Relaxed structures from a DFT study of these cases:
- an O vacancy with added 2 H near the interface of orthorhombic Hf0.5Zr0.5O2(100) on amorphous SiO2
- an O vacancy near the interface of orthorhombic Hf0.5Zr0.5O2(100) on amorphous SiO2

They can include metastable forms and reference structures, such as a clean host or a free molecule. Learned potentials proposed many of the starting structures, and made any amorphous part.

A periodic cell (H2Hf25O173Si37Zr25), relaxed in HSE06:
262
Lattice="11.3069 0 0 0.0483 11.343 0 0 0 25.8547" pbc="T T T"
O 9.684 7.968 0.022
O 6.754 1.04 0.143
O 11.211 10.241 0.056
O 2.872 5.994 0.161
O 4.937 7.645 0.25
O 9.318 1.85 0.254
O 0.34 6.766 0.325
O 7.258 8.834 0.276
O 4.913 4.131 0.399
O 2.459 10.925 0.395
Zr 9.112 4.099 0.945
Zr 2.416 1.824 0.961
Hf 1.09 4.958 0.959
Hf 3.554 9.296 1.097
Zr 11.292 8.578 1.208
Hf 5.919 2.765 1.344
Zr 4.641 5.829 1.3
Zr 6.836 10.688 1.288
Hf 10.461 0.586 1.44
Hf 8.225 7.381 1.413
O 4.246 1.605 1.789
O 10.905 3.691 1.843
O 8.791 10.728 1.752
O 6.581 6.196 1.875
O 1.85 8.449 1.909
O 7.684 3.313 2.415
O 2.013 3.394 2.439
O 5.328 10.081 2.425
O 0.928 1.078 2.471
O 8.879 5.597 2.594
O 9.906 7.915 2.569
O 6.479 1.016 2.73
O 3.201 5.576 2.66
O 4.145 7.914 2.682
O 11.025 10.218 2.7
O 0.7 6.132 2.942
O 5.291 4.03 2.993
O 7.49 8.667 2.978
O 3.016 10.73 3.041
O 9.787 1.617 3.1
Zr 4.601 0.501 3.623
Zr 0.253 2.834 3.62
Zr 2.413 7.315 3.631
Zr 7.05 5.104 3.65
Zr 9.262 9.678 3.734
Hf 7.951 1.797 4.018
Hf 3.428 4.066 4.017
Hf 10.299 6.284 4.025
Hf 5.649 8.581 3.979
Hf 1.254 10.866 3.996
O 3.505 1.977 4.471
O 10.338 4.227 4.523
O 5.832 6.522 4.479
O 1.259 8.786 4.521
O 8.095 11.091 4.524
O 0.506 1.272 5.047
O 7.3 3.543 5.05
O 5.059 10.335 5.04
O 2.757 5.803 5.12
O 9.571 8.081 5.065
O 1.675 3.543 5.217
O 8.472 5.809 5.233
O 6.183 1.28 5.32
O 3.953 8.068 5.282
O 10.721 10.361 5.283
O 4.688 4.252 5.709
O 0.187 6.524 5.718
O 6.965 8.812 5.679
O 2.467 11.081 5.732
O 9.169 2.006 5.756
Zr 2.301 1.795 6.287
Zr 9.098 4.066 6.297
Zr 4.573 6.332 6.287
Zr 0.068 8.62 6.29
Zr 6.846 10.878 6.293
Hf 10.36 0.607 6.626
Hf 8.121 7.417 6.603
Hf 3.636 9.669 6.629
Hf 5.858 2.858 6.653
Hf 1.366 5.127 6.651
O 6.423 6.231 7.12
O 1.915 8.537 7.144
O 4.119 1.751 7.201
O 10.934 3.982 7.171
O 8.679 10.805 7.155
O 0.822 1.134 7.64
O 9.891 7.944 7.65
O 7.621 3.432 7.712
O 3.143 5.655 7.685
O 5.391 10.231 7.66
O 6.499 1.163 7.948
O 1.988 3.387 7.886
O 8.772 5.687 7.866
O 4.259 7.977 7.881
O 11.033 10.22 7.861
O 7.506 8.546 8.331
O 9.757 1.741 8.412
O 5.26 3.956 8.413
O 0.754 6.258 8.353
O 3.043 10.808 8.395
Zr 0.164 2.868 8.912
Zr 6.939 5.224 8.915
Zr 2.488 7.432 8.886
Zr 9.199 9.728 8.9
Zr 4.726 0.63 8.979
Hf 10.216 6.402 9.207
Hf 1.209 10.849 9.215
Hf 7.916 1.903 9.332
Hf 3.447 3.999 9.303
Hf 5.689 8.701 9.295
O 5.669 6.595 9.69
O 1.207 8.778 9.673
O 10.312 4.347 9.839
O 8.178 11.24 9.853
O 3.497 1.955 9.998
O 0.542 1.237 10.211
O 2.733 5.778 10.233
O 9.617 8.13 10.239
O 5.155 10.456 10.25
O 7.304 3.709 10.401
O 8.415 5.967 10.437
O 10.673 10.383 10.402
O 1.569 3.522 10.466
O 6.176 1.457 10.586
O 3.853 8.189 10.558
O 7.027 8.943 10.935
O 9.142 2.205 11.142
O 4.636 4.299 11.062
O 0.063 6.518 11.076
O 2.217 10.879 11.17
Zr 4.42 6.405 11.438
Zr 9.028 4.271 11.507
Zr 0.125 8.662 11.453
Zr 2.137 1.633 11.616
Zr 6.787 10.964 11.645
Hf 10.146 0.495 11.706
Hf 1.275 5.065 11.723
Hf 8.223 7.573 11.852
Hf 5.95 3.034 12.072
O 6.356 6.435 12.124
O 1.77 8.346 12.365
Hf 3.323 9.566 12.377
O 10.888 3.979 12.469
O 8.526 11.133 12.481
H 0.35 1.401 12.574
O 2.767 5.966 12.804
O 9.872 8.27 12.883
O 3.499 0.919 12.975
O 2.2 3.331 12.959
O 10.992 10.434 13.026
O 6.14 1.236 13.076
O 8.755 5.844 13.063
O 5.208 10.366 13.095
O 7.468 3.846 13.234
O 4.549 7.739 13.172
Si 6.051 7.282 13.542
O 7.259 8.299 13.543
O 4.728 3.385 13.596
Si 4.859 0.492 13.768
Si 10.307 9.359 14.032
Si 11.095 4.049 14.092
O 0.745 5.408 14.094
Si 3.261 3.44 14.216
Si 7.71 5.213 14.171
O 2.732 9.795 14.286
Si 2.274 6.014 14.379
O 6.335 6.034 14.556
O 0.263 2.64 14.704
H 9.826 4.272 14.693
O 0.246 8.735 14.839
O 3.08 4.829 15.067
O 9.162 9.642 15.139
O 2.341 7.343 15.241
Si 1.81 8.895 15.234
O 4.866 0.686 15.392
O 2.968 2.344 15.383
O 8.391 5.183 15.649
O 0.444 0.32 16.003
Si 11.283 1.855 16.086
Si 4.183 1.858 16.322
O 9.677 1.819 16.385
O 5.15 3.157 16.547
O 9.506 7.414 16.536
Si 9.177 9.005 16.642
Si 9.327 5.836 16.806
O 1.71 9.505 16.756
O 10.725 4.997 16.938
O 0.682 2.738 17.249
Si 0.525 10.53 17.179
O 7.578 3.024 17.34
O 7.744 9.191 17.422
O 10.397 9.774 17.396
Si 8.855 2.158 17.74
O 3.716 1.428 17.828
Si 6.126 3.547 17.771
Si 11.13 3.851 18.051
O 6.195 5.118 18.192
O 8.73 5.601 18.271
O 0.734 0.043 18.534
O 8.379 0.832 18.514
O 9.844 3.062 18.656
Si 7.058 8.95 18.897
O 5.624 2.7 19.054
Si 7.372 5.831 19.084
O 5.449 9.069 19.199
Si 4.276 1.844 19.31
O 0.671 4.432 19.261
O 7.307 7.415 19.291
O 1.333 6.925 19.7
Si 8.501 0.086 19.941
O 7.765 10.021 19.883
O 0.603 9.379 20.029
Si 0.318 10.948 20.02
O 4.665 0.512 20.112
O 10.077 11.175 20.293
O 3.33 2.673 20.352
Si 1.18 5.461 20.362
O 7.478 5.135 20.523
O 3.101 8.742 20.478
Si 1.567 8.252 20.593
Si 4.706 8.805 20.637
O 2.631 5.075 20.915
O 7.945 1.043 21.1
O 1.046 0.417 21.157
O 5.09 4.365 21.229
Si 3.578 3.894 21.421
O 5.217 7.458 21.378
O 0.194 5.541 21.649
Si 4.698 0.175 21.699
O 5.098 9.955 21.709
Si 6.574 4.644 21.761
O 1.028 7.967 22.097
O 7.228 3.294 22.324
O 3.296 0.433 22.401
Si 7.258 1.693 22.383
O 5.774 1.076 22.492
Si 1.721 0.636 22.59
Si 0.441 6.633 22.83
O 6.465 5.779 22.908
Si 5.454 7.043 22.927
O 3.361 3.646 23.014
O 1.395 2.108 23.177
O 8.098 1.371 23.739
O 4.069 6.717 23.666
O 10.392 6.75 23.692
O 1.262 10.899 23.696
O 6.163 8.239 23.777
O 1.608 6.24 23.856
Si 2.509 2.84 24.141
Si 2.812 6.957 24.688
O 3.316 1.738 24.984
O 2.648 8.476 25.204
Si 7.943 1.873 25.251
Si 10.191 6.428 25.285
Si 5.874 8.676 25.285
Si 1.155 11.079 25.282
O 1.868 3.571 25.495
O 10.684 4.785 25.537
O 7.459 3.374 25.625
O 5.206 10.098 25.673
O 0.598 1.2 25.798
O 8.646 5.879 25.839

A periodic cell (H2Hf25O173Si37Zr25, charge -1, net moment 1 μB), relaxed in HSE06:
262
Lattice="11.3069 0 0 0.0483 11.343 0 0 0 25.8547" pbc="T T T"
O 9.691 7.977 0.031
O 11.207 10.242 0.064
O 6.749 1.051 0.166
O 2.887 5.993 0.167
O 4.957 7.639 0.249
O 9.316 1.867 0.265
O 0.352 6.78 0.328
O 7.269 8.845 0.261
O 4.913 4.138 0.401
O 2.455 10.919 0.393
Zr 2.407 1.83 0.975
Zr 9.111 4.117 0.96
Hf 1.097 4.972 0.975
Hf 3.56 9.293 1.086
Zr 11.291 8.586 1.227
Zr 4.648 5.83 1.318
Zr 6.832 10.687 1.299
Hf 5.913 2.777 1.362
Hf 8.223 7.394 1.416
Hf 10.455 0.598 1.453
O 4.238 1.619 1.791
O 10.904 3.704 1.849
O 8.787 10.747 1.756
O 6.589 6.203 1.876
O 1.858 8.455 1.894
O 7.681 3.324 2.426
O 2.007 3.405 2.439
O 5.309 10.09 2.417
O 0.923 1.091 2.478
O 8.881 5.608 2.591
O 9.895 7.929 2.577
O 6.468 1.022 2.742
O 3.184 5.585 2.658
O 4.146 7.916 2.675
O 11.02 10.231 2.704
O 0.693 6.151 2.937
O 5.283 4.057 2.989
O 7.477 8.699 2.959
O 3.006 10.748 3.045
O 9.783 1.629 3.106
Zr 4.587 0.513 3.634
Zr 0.246 2.849 3.633
Zr 2.415 7.33 3.637
Zr 7.052 5.119 3.664
Zr 9.26 9.696 3.748
Hf 7.941 1.81 4.033
Hf 3.419 4.082 4.026
Hf 10.296 6.301 4.034
Hf 5.644 8.597 3.982
Hf 1.247 10.886 4.008
O 3.498 1.996 4.466
O 10.335 4.244 4.523
O 5.832 6.54 4.472
O 1.248 8.801 4.505
O 8.092 11.104 4.532
O 5.054 10.35 5.038
O 0.5 1.293 5.06
O 7.292 3.56 5.053
O 2.751 5.821 5.12
O 9.564 8.097 5.064
O 1.671 3.559 5.214
O 8.471 5.824 5.226
O 6.188 1.294 5.331
O 3.948 8.082 5.272
O 10.713 10.383 5.284
O 4.684 4.271 5.7
O 0.183 6.54 5.712
O 6.965 8.83 5.666
O 2.459 11.098 5.728
O 9.167 2.025 5.753
Zr 2.291 1.815 6.302
Zr 9.102 4.082 6.314
Zr 4.565 6.351 6.298
Zr 0.072 8.637 6.29
Zr 6.838 10.893 6.306
Hf 8.11 7.431 6.607
Hf 3.627 9.685 6.636
Hf 10.355 0.64 6.651
Hf 5.843 2.884 6.665
Hf 1.356 5.142 6.666
O 6.415 6.254 7.109
O 1.916 8.55 7.123
O 4.124 1.746 7.166
O 10.936 3.994 7.171
O 8.666 10.845 7.183
O 9.889 7.962 7.644
O 0.824 1.151 7.664
O 7.616 3.443 7.708
O 3.137 5.674 7.687
O 5.388 10.237 7.658
O 8.759 5.703 7.848
O 11.031 10.23 7.839
O 1.989 3.405 7.886
O 4.256 7.988 7.875
O 6.493 1.163 7.965
O 0.75 6.273 8.339
O 7.507 8.578 8.319
O 9.754 1.773 8.405
O 5.244 3.979 8.396
O 3.037 10.824 8.378
Zr 6.927 5.237 8.93
Zr 2.495 7.439 8.904
Zr 9.226 9.722 8.89
Zr 4.704 0.661 8.97
Zr 0.19 2.892 8.965
Hf 10.207 6.414 9.201
Hf 1.197 10.86 9.222
Hf 7.903 1.949 9.327
Hf 3.417 4.062 9.347
Hf 5.683 8.709 9.303
O 1.2 8.774 9.642
O 5.693 6.625 9.688
O 10.291 4.355 9.805
O 3.522 2.005 9.932
O 8.304 11.289 9.971
O 0.5 1.239 10.249
O 9.594 8.145 10.227
O 2.739 5.854 10.256
O 5.135 10.482 10.254
O 7.282 3.73 10.395
O 8.418 5.971 10.416
O 10.69 10.349 10.366
O 1.593 3.59 10.498
O 6.169 1.468 10.603
O 3.895 8.233 10.563
O 7.005 8.952 10.938
O 4.652 4.327 11.042
O 11.333 6.553 11.026
O 9.072 2.213 11.082
O 2.201 10.845 11.099
Zr 9.056 4.262 11.502
Zr 4.426 6.446 11.475
Zr 0.154 8.671 11.452
Hf 9.847 0.406 11.621
Zr 2.145 1.631 11.559
Zr 6.69 10.964 11.662
Hf 8.234 7.569 11.845
Hf 1.195 5.188 11.88
Hf 5.903 3.062 12.088
O 6.38 6.382 12.153
O 1.835 8.35 12.322
O 10.897 3.848 12.429
Hf 3.332 9.66 12.361
O 8.403 11.012 12.574
O 2.951 5.847 12.82
O 3.523 0.789 12.923
O 9.89 8.284 12.865
O 10.955 10.47 12.949
O 8.811 5.812 12.991
H 0.993 1.12 13.113
O 6.107 1.27 13.107
H 10.206 1.682 13.093
O 1.931 3.276 13.136
O 5.263 10.345 13.143
Si 0.23 2.516 13.219
O 7.465 3.823 13.211
O 4.619 7.72 13.226
O 4.52 3.374 13.54
Si 6.111 7.224 13.579
O 7.31 8.253 13.551
Si 4.85 0.481 13.79
O 0.742 5.854 13.76
Si 10.323 9.392 13.998
Si 7.836 5.158 14.136
Si 3.116 3.49 14.305
Si 2.216 6.115 14.314
O 2.737 9.868 14.261
O 6.504 6.002 14.615
O 0.045 2.668 14.81
O 0.285 8.813 14.8
O 2.856 4.862 15.122
O 9.19 9.652 15.129
O 2.449 7.421 15.214
Si 1.851 8.933 15.207
O 4.821 0.691 15.412
O 2.886 2.335 15.426
O 8.712 4.988 15.484
O 0.37 0.294 16.021
Si 11.166 1.819 16.142
Si 4.121 1.851 16.334
O 9.511 7.372 16.431
O 9.579 1.725 16.484
O 5.073 3.167 16.535
Si 9.2 8.959 16.605
Si 9.421 5.784 16.713
O 1.742 9.519 16.741
O 10.821 5.043 17.057
Si 0.523 10.492 17.172
O 0.597 2.662 17.316
O 7.508 3.051 17.335
O 7.77 9.143 17.404
O 10.417 9.694 17.404
O 3.677 1.421 17.847
Si 8.768 2.184 17.794
Si 6.052 3.569 17.751
Si 11.116 3.829 18.103
O 8.638 5.589 18.101
O 6.109 5.144 18.156
O 0.808 11.328 18.537
O 8.243 0.893 18.6
O 9.767 3.11 18.679
Si 7.074 8.92 18.876
O 5.567 2.733 19.047
Si 7.344 5.815 19
O 5.461 9.054 19.181
Si 4.243 1.852 19.319
O 0.671 4.341 19.344
O 7.311 7.388 19.29
O 1.305 6.892 19.707
O 7.778 9.981 19.872
Si 8.472 0.066 19.96
Si 0.311 10.925 20.016
O 4.665 0.527 20.118
O 0.572 9.352 20.076
O 10.068 11.188 20.231
O 3.303 2.668 20.378
O 7.469 5.079 20.427
Si 1.172 5.43 20.387
O 3.097 8.723 20.434
Si 1.566 8.225 20.588
Si 4.703 8.799 20.612
O 2.634 5.085 20.942
O 1.014 0.406 21.164
O 7.942 0.943 21.188
O 5.084 4.357 21.231
Si 3.573 3.893 21.438
O 5.207 7.457 21.368
Si 4.683 0.173 21.701
Si 6.589 4.63 21.7
O 0.193 5.526 21.679
O 5.083 9.952 21.687
O 1.076 7.939 22.109
O 7.235 3.276 22.273
O 3.273 0.413 22.393
Si 7.237 1.678 22.406
O 5.743 1.08 22.512
Si 1.701 0.632 22.591
O 6.513 5.782 22.837
Si 0.465 6.622 22.848
Si 5.475 7.027 22.909
O 3.361 3.639 23.029
O 1.389 2.108 23.176
O 4.104 6.673 23.666
O 10.415 6.767 23.705
O 1.243 10.902 23.703
O 8.074 1.39 23.767
O 6.172 8.224 23.768
O 1.632 6.218 23.868
Si 2.5 2.836 24.151
Si 2.845 6.939 24.684
O 3.302 1.729 24.989
O 2.688 8.466 25.178
Si 7.934 1.889 25.278
Si 10.201 6.44 25.296
Si 5.883 8.672 25.276
Si 1.147 11.083 25.29
O 1.864 3.572 25.503
O 10.689 4.798 25.549
O 7.453 3.39 25.643
O 5.213 10.094 25.66
O 0.592 1.204 25.806
O 8.65 5.892 25.837

A periodic cell (H2Hf25O173Si37Zr25, charge -2), relaxed in HSE06:
262
Lattice="11.3069 0 0 0.0483 11.343 0 0 0 25.8547" pbc="T T T"
O 9.685 7.974 0.024
O 11.207 10.236 0.05
O 6.741 1.046 0.149
O 9.309 1.856 0.243
O 2.883 5.997 0.153
O 4.948 7.639 0.246
O 0.35 6.782 0.316
O 7.261 8.845 0.258
O 4.908 4.141 0.385
O 2.451 10.927 0.388
Zr 2.397 1.83 0.971
Zr 9.105 4.115 0.953
Hf 1.095 4.977 0.984
Hf 3.552 9.309 1.113
Zr 11.284 8.584 1.224
Hf 5.901 2.776 1.35
Zr 4.638 5.828 1.315
Zr 6.827 10.69 1.299
Hf 10.446 0.594 1.445
Hf 8.214 7.39 1.412
O 8.782 10.741 1.739
O 4.229 1.615 1.778
O 10.897 3.697 1.836
O 6.581 6.198 1.864
O 1.848 8.451 1.889
O 7.669 3.318 2.41
O 1.993 3.397 2.429
O 5.305 10.08 2.415
O 0.917 1.082 2.465
O 3.161 5.574 2.638
O 8.872 5.602 2.58
O 9.888 7.922 2.57
O 6.456 1.02 2.725
O 4.135 7.907 2.676
O 11.009 10.226 2.695
O 0.678 6.142 2.924
O 5.268 4.056 2.971
O 7.47 8.688 2.951
O 3 10.73 3.024
O 9.771 1.625 3.088
Zr 4.584 0.507 3.635
Zr 0.233 2.84 3.631
Zr 2.405 7.321 3.643
Zr 7.042 5.112 3.66
Zr 9.253 9.684 3.751
Hf 7.93 1.802 4.027
Hf 3.405 4.074 4.019
Hf 10.283 6.292 4.034
Hf 5.638 8.585 3.987
Hf 1.241 10.873 4.005
O 3.482 1.987 4.442
O 10.323 4.234 4.511
O 5.82 6.526 4.459
O 1.241 8.79 4.499
O 8.075 11.095 4.504
O 0.487 1.28 5.042
O 7.276 3.55 5.039
O 5.041 10.339 5.027
O 2.734 5.809 5.105
O 9.552 8.087 5.058
O 1.656 3.549 5.204
O 8.46 5.812 5.218
O 6.17 1.284 5.305
O 3.941 8.067 5.274
O 10.713 10.368 5.276
O 9.154 2.011 5.737
O 4.665 4.259 5.685
O 0.173 6.532 5.7
O 6.955 8.816 5.654
O 2.453 11.084 5.715
Zr 2.275 1.805 6.303
Zr 9.078 4.069 6.316
Zr 4.551 6.333 6.305
Zr 0.054 8.628 6.304
Zr 6.824 10.887 6.307
Hf 10.342 0.625 6.65
Hf 8.098 7.42 6.615
Hf 3.613 9.67 6.642
Hf 5.818 2.864 6.665
Hf 1.336 5.131 6.664
O 4.102 1.729 7.143
O 6.398 6.24 7.101
O 1.897 8.534 7.124
O 8.67 10.803 7.127
O 10.91 3.986 7.162
O 0.817 1.137 7.645
O 9.88 7.944 7.639
O 5.381 10.213 7.635
O 7.594 3.426 7.697
O 3.111 5.665 7.669
O 8.736 5.686 7.842
O 6.461 1.167 7.933
O 1.954 3.401 7.875
O 4.234 7.968 7.88
O 11.031 10.227 7.851
O 0.727 6.265 8.334
O 7.496 8.549 8.307
O 9.73 1.743 8.387
O 5.212 3.967 8.384
O 3.029 10.797 8.376
Zr 6.913 5.199 8.941
Zr 2.479 7.407 8.914
Zr 9.199 9.737 8.905
Zr 4.695 0.644 8.998
Zr 0.158 2.88 8.97
Hf 10.184 6.385 9.209
Hf 1.205 10.851 9.234
Hf 7.877 1.915 9.334
Hf 3.386 4.008 9.349
Hf 5.683 8.682 9.292
O 5.666 6.579 9.684
O 1.23 8.788 9.672
O 10.243 4.334 9.796
O 8.131 11.23 9.792
O 3.474 1.989 9.868
O 0.497 1.202 10.209
O 9.578 8.137 10.223
O 5.147 10.435 10.218
O 2.716 5.816 10.252
O 7.255 3.694 10.393
O 8.389 5.962 10.425
O 10.682 10.353 10.383
O 1.52 3.568 10.502
O 6.134 1.43 10.602
O 3.868 8.176 10.569
O 6.994 8.916 10.915
O 11.305 6.538 11.015
O 9.099 2.179 11.062
O 4.601 4.279 11.054
O 2.307 10.906 11.188
Zr 0.106 8.651 11.442
Zr 8.995 4.244 11.524
Zr 4.416 6.375 11.474
Zr 6.787 10.959 11.608
Hf 10.123 0.538 11.696
Zr 2.108 1.666 11.657
Hf 8.233 7.581 11.848
Hf 1.162 5.168 11.928
Hf 5.767 2.986 12.191
O 6.361 6.422 12.156
O 1.768 8.319 12.339
Hf 3.341 9.512 12.321
O 8.553 10.952 12.356
O 10.813 3.892 12.491
O 4.021 1.501 12.689
O 2.915 5.926 12.833
O 9.885 8.309 12.886
O 8.776 5.849 13.001
O 5.119 10.509 13.027
O 11.043 10.474 12.989
O 2.051 3.416 13.052
O 6.418 1.243 13.2
Si 0.115 2.447 13.172
O 7.423 3.863 13.203
O 4.602 7.783 13.197
H 1.551 1.101 13.377
H 10.015 1.632 13.353
O 7.271 8.341 13.519
Si 6.094 7.285 13.563
Si 4.986 0.647 13.704
O 4.667 3.725 13.712
O 0.697 5.929 13.769
Si 10.339 9.422 14.005
Si 7.79 5.19 14.131
O 2.73 9.916 14.204
Si 3.159 3.635 14.281
Si 2.168 6.196 14.324
O 6.497 6.091 14.623
O 0.139 2.719 14.772
O 0.272 8.847 14.857
O 9.186 9.692 15.121
O 2.784 4.954 15.154
O 2.449 7.503 15.212
Si 1.854 9.013 15.191
O 4.825 0.779 15.331
O 2.933 2.445 15.375
O 8.666 5.022 15.49
O 0.361 0.344 16.012
Si 11.208 1.886 16.099
Si 4.144 1.931 16.28
O 9.613 1.828 16.442
O 9.502 7.402 16.427
O 5.119 3.217 16.542
Si 9.207 8.993 16.592
Si 9.408 5.813 16.697
O 1.768 9.609 16.729
O 10.815 5.075 17.031
Si 0.52 10.546 17.159
O 0.638 2.713 17.288
O 7.54 3.088 17.374
O 7.775 9.176 17.398
O 10.423 9.727 17.397
O 3.692 1.475 17.794
Si 8.819 2.226 17.778
Si 6.08 3.599 17.769
Si 11.146 3.871 18.075
O 8.656 5.623 18.11
O 6.127 5.172 18.186
O 0.729 0.04 18.533
O 8.327 0.906 18.563
O 9.815 3.139 18.679
Si 7.079 8.951 18.865
Si 7.368 5.852 19.012
O 5.583 2.744 19.051
O 5.463 9.063 19.166
Si 4.24 1.878 19.28
O 0.706 4.388 19.312
O 7.337 7.427 19.298
O 1.335 6.924 19.702
Si 8.488 0.098 19.943
O 7.757 10.034 19.857
O 0.602 9.383 20.047
Si 0.31 10.951 20.011
O 4.624 0.536 20.073
O 10.065 11.169 20.27
O 3.312 2.698 20.353
O 7.49 5.124 20.445
Si 1.194 5.46 20.375
O 3.11 8.752 20.453
Si 1.577 8.255 20.587
Si 4.717 8.822 20.606
O 2.649 5.108 20.945
O 7.949 1.009 21.144
O 1.014 0.431 21.16
O 5.098 4.375 21.23
Si 3.585 3.908 21.429
O 5.219 7.484 21.366
Si 4.678 0.202 21.66
Si 6.599 4.662 21.707
O 0.202 5.552 21.658
O 5.111 9.988 21.663
O 1.054 7.971 22.097
O 7.253 3.314 22.28
O 3.276 0.424 22.375
O 5.736 1.132 22.448
Si 7.239 1.713 22.38
Si 1.705 0.647 22.586
O 6.51 5.81 22.846
Si 0.461 6.643 22.837
Si 5.47 7.053 22.91
O 3.368 3.644 23.019
O 1.393 2.122 23.169
O 8.054 1.389 23.745
O 4.096 6.695 23.655
O 10.41 6.767 23.695
O 1.249 10.912 23.693
O 1.633 6.244 23.849
O 6.159 8.252 23.767
Si 2.505 2.846 24.149
Si 2.84 6.958 24.684
O 3.302 1.733 24.979
O 2.683 8.482 25.179
Si 7.925 1.885 25.263
Si 10.198 6.438 25.29
Si 5.869 8.68 25.284
Si 1.145 11.083 25.283
O 1.865 3.579 25.498
O 10.686 4.8 25.543
O 7.448 3.387 25.627
O 5.201 10.101 25.669
O 0.585 1.204 25.792
O 8.645 5.889 25.825
